Relaxed crystal structures

NaI (F-43m), relaxed in r2SCAN+rVV10:
{"group": "F-43m", "cell": {"a": 7.023}, "sites": [["Na", "4a", 0, 0, 0], ["I", "4c", 0.25, 0.25, 0.25]]}

TlF (F-43m), relaxed in r2SCAN+rVV10:
{"group": "F-43m", "cell": {"a": 5.968}, "sites": [["Tl", "4a", 0, 0, 0], ["F", "4c", 0.25, 0.25, 0.25]]}

LiF (F-43m), relaxed in r2SCAN+rVV10:
{"group": "F-43m", "cell": {"a": 4.274}, "sites": [["Li", "4a", 0, 0, 0], ["F", "4c", 0.25, 0.25, 0.25]]}

NaCl (F-43m), relaxed in r2SCAN+rVV10:
{"group": "F-43m", "cell": {"a": 6.137}, "sites": [["Na", "4a", 0, 0, 0], ["Cl", "4c", 0.25, 0.25, 0.25]]}
